Relaxed surfaces of SrLiFO (Pnma)

Miller indices refer to the conventional cell with roughly a = 5.7 Å, b = 3.5 Å, c = 10.9 Å. A slab's termination, or an adsorbate's site, needn't be the most stable one. Unless it was free, the lattice is the bulk crystal's, which may come from another functional.

A (101) slab (12 F, 12 Li, 12 O and 12 Sr atoms), relaxed in r2SCAN:
48
Lattice="3.3719 0 0 0 12.4336 0 0 0 30.2744" pbc="T T F"
Li 2.529 4.136 8.001
F 2.529 6.036 8.46
O 0.843 3.44 8.791
Li 2.529 7.925 8.761
O 0.843 9.038 9.1
Sr 2.529 10.819 9.107
F 0.843 0.2 9.167
Sr 2.529 2.128 10.043
Sr 0.843 5.38 10.165
F 2.529 7.098 11.089
O 2.529 10.74 11.462
O 2.529 4.172 11.584
Sr 0.843 8.893 11.558
F 0.843 1.242 11.848
Li 0.843 11.74 11.92
Li 0.843 3.942 12.578
Li 2.529 5.882 12.663
F 2.529 8.674 13.455
Li 2.529 10.642 13.487
O 0.843 5.779 13.716
Sr 2.529 1.022 13.867
O 0.843 11.595 13.941
F 0.843 2.876 14.207
Sr 0.843 7.802 15.121
Sr 2.529 4.632 15.153
F 2.529 9.558 16.068
O 2.529 0.839 16.334
Sr 0.843 11.411 16.408
O 2.529 6.654 16.559
Li 0.843 1.791 16.788
F 0.843 3.76 16.819
Li 0.843 6.551 17.612
Li 2.529 8.492 17.697
Li 2.529 0.694 18.354
F 2.529 11.191 18.426
Sr 2.529 3.541 18.716
O 0.843 8.261 18.69
O 0.843 1.694 18.812
F 0.843 5.335 19.185
Sr 2.529 7.053 20.109
Sr 0.843 10.306 20.231
F 2.529 12.234 21.108
Sr 0.843 1.614 21.167
O 2.529 3.395 21.174
Li 0.843 4.508 21.513
O 2.529 8.994 21.484
F 0.843 6.397 21.815
Li 0.843 8.298 22.273

A (101) slab (12 F, 12 Li, 12 O and 12 Sr atoms), relaxed in r2SCAN:
48
Lattice="3.3719 0 0 0 12.4336 0 0 0 30.4756" pbc="T T F"
F 2.529 7.36 7.687
Sr 0.843 5.498 7.903
Sr 0.843 9.059 8.945
O 2.529 10.637 9.083
O 2.529 4.744 9.204
Li 0.843 11.818 9.376
F 0.843 1.23 9.591
Li 0.843 4.164 10.344
Li 2.529 6.091 10.617
F 2.529 8.121 10.709
Li 2.529 10.748 10.995
Sr 2.529 1.089 11.338
O 0.843 5.714 11.524
O 0.843 11.551 11.491
F 0.843 2.944 11.832
Sr 0.843 7.791 12.705
Sr 2.529 4.559 12.984
F 2.529 9.522 13.522
O 2.529 0.891 13.923
Sr 0.843 11.483 13.863
O 2.529 6.686 14.193
Li 0.843 1.8 14.484
F 0.843 3.769 14.638
Li 2.529 8.403 15.22
Li 0.843 6.506 15.256
F 2.529 11.139 15.838
Li 2.529 0.675 15.992
O 0.843 8.222 16.282
O 0.843 1.584 16.553
Sr 2.529 3.426 16.612
F 0.843 5.387 16.954
Sr 0.843 10.349 17.492
Sr 2.529 7.117 17.771
F 2.529 11.964 18.643
O 2.529 3.357 18.985
O 2.529 9.195 18.951
Sr 0.843 1.386 19.137
Li 0.843 4.16 19.481
F 0.843 6.788 19.767
Li 0.843 8.818 19.858
Li 2.529 10.744 20.132
F 2.529 1.245 20.884
Li 2.529 3.09 21.099
O 0.843 10.164 21.271
O 0.843 4.271 21.392
Sr 2.529 5.85 21.531
Sr 2.529 9.411 22.572
F 0.843 7.549 22.788

A (001) slab (4 F, 4 Li, 4 O and 4 Sr atoms), relaxed in r2SCAN:
16
Lattice="3.3719 0 0 0 5.5472 0 0 0 26.1058" pbc="T T F"
F 2.529 4.823 7.822
Sr 0.843 3.515 8.865
Li 2.529 0.406 9.393
O 0.843 1.353 10.037
O 2.529 4.271 10.556
Li 0.843 5.153 11.155
Sr 2.529 2.145 11.734
F 0.843 0.521 12.848
F 0.843 3.294 13.258
Sr 2.529 4.919 14.371
Li 0.843 2.38 14.951
O 2.529 1.498 15.55
O 0.843 4.127 16.069
Li 2.529 3.18 16.713
Sr 0.843 0.741 17.241
F 2.529 2.05 18.284
